Relaxed structures: I41/amd TbPO4(100) on P63/mmc MoTe2(0001)

1 cell of TbPO4(100) on 4 of MoTe2(0001), with [001] along [1-100]; the film is strained by +3.0% and +1.7% in the plane and −0.8% along its normal. The learned potential PET-MAD placed the film on the substrate, for up to three pairs of terminations. DFT then relaxed up to 6 Å on each side of the interface, with the rest of the substrate held and the rest of the film rigid, and the same atoms of each slab alone.

The strained slab of I41/amd TbPO4(100) alone (48 O, 12 P and 12 Tb atoms), relaxed in r2SCAN+rVV10:
72
Lattice="0 6.1415 0 -7.0916 0 0 0 0 33.6" pbc="T T F"
O -1.766 2.593 7.085
O -5.312 3.025 7.085
O -6.514 0.995 8.184
O -4.11 0.996 8.187
P -5.313 1.997 8.198
P -1.766 3.621 8.197
O -2.968 4.622 8.187
O -0.565 4.623 8.184
Tb -1.766 0.621 8.301
Tb -5.312 4.998 8.301
O -1.762 2.701 9.478
O -5.317 2.918 9.478
O -5.31 5.651 10.477
O -1.768 6.109 10.477
P -5.306 0.506 11.671
O -6.53 1.454 11.679
O -4.092 1.467 11.669
Tb -1.765 2.059 11.676
Tb -5.313 3.56 11.677
O -2.986 4.152 11.669
O -0.548 4.165 11.679
P -1.772 5.112 11.672
O -5.288 5.673 12.871
O -1.79 6.089 12.871
O -1.741 2.6 13.899
O -5.337 3.017 13.899
Tb -1.765 0.506 15.093
O -6.514 1.059 15.093
O -4.083 1.085 15.092
P -5.311 2.03 15.093
P -1.767 3.589 15.092
O -2.994 4.534 15.093
O -0.563 4.559 15.094
Tb -5.313 5.112 15.093
O -1.742 2.602 16.286
O -5.335 3.018 16.286
O -5.287 5.671 17.314
O -1.791 6.087 17.314
P -5.312 0.518 18.507
O -6.54 1.464 18.508
O -4.109 1.488 18.509
Tb -1.767 2.041 18.508
Tb -5.311 3.576 18.508
O -2.968 4.13 18.508
O -0.537 4.155 18.507
P -1.765 5.1 18.508
O -5.288 5.673 19.701
O -1.79 6.089 19.701
O -1.741 2.6 20.729
O -5.337 3.017 20.729
Tb -1.768 0.485 21.922
O -6.53 1.079 21.929
O -4.095 1.091 21.918
P -5.317 2.039 21.928
P -1.761 3.577 21.928
O -2.983 4.525 21.916
O -0.548 4.538 21.927
Tb -5.312 5.132 21.923
O -1.765 2.576 23.118
O -5.315 3.042 23.117
O -5.306 5.764 24.109
O -1.772 5.992 24.109
Tb -1.766 1.915 25.277
Tb -5.312 3.697 25.278
P -5.311 0.551 25.388
O -6.512 1.552 25.397
O -4.11 1.554 25.4
O -2.967 4.061 25.4
O -0.564 4.063 25.396
P -1.766 5.064 25.388
O -5.312 5.662 26.497
O -1.764 6.096 26.497
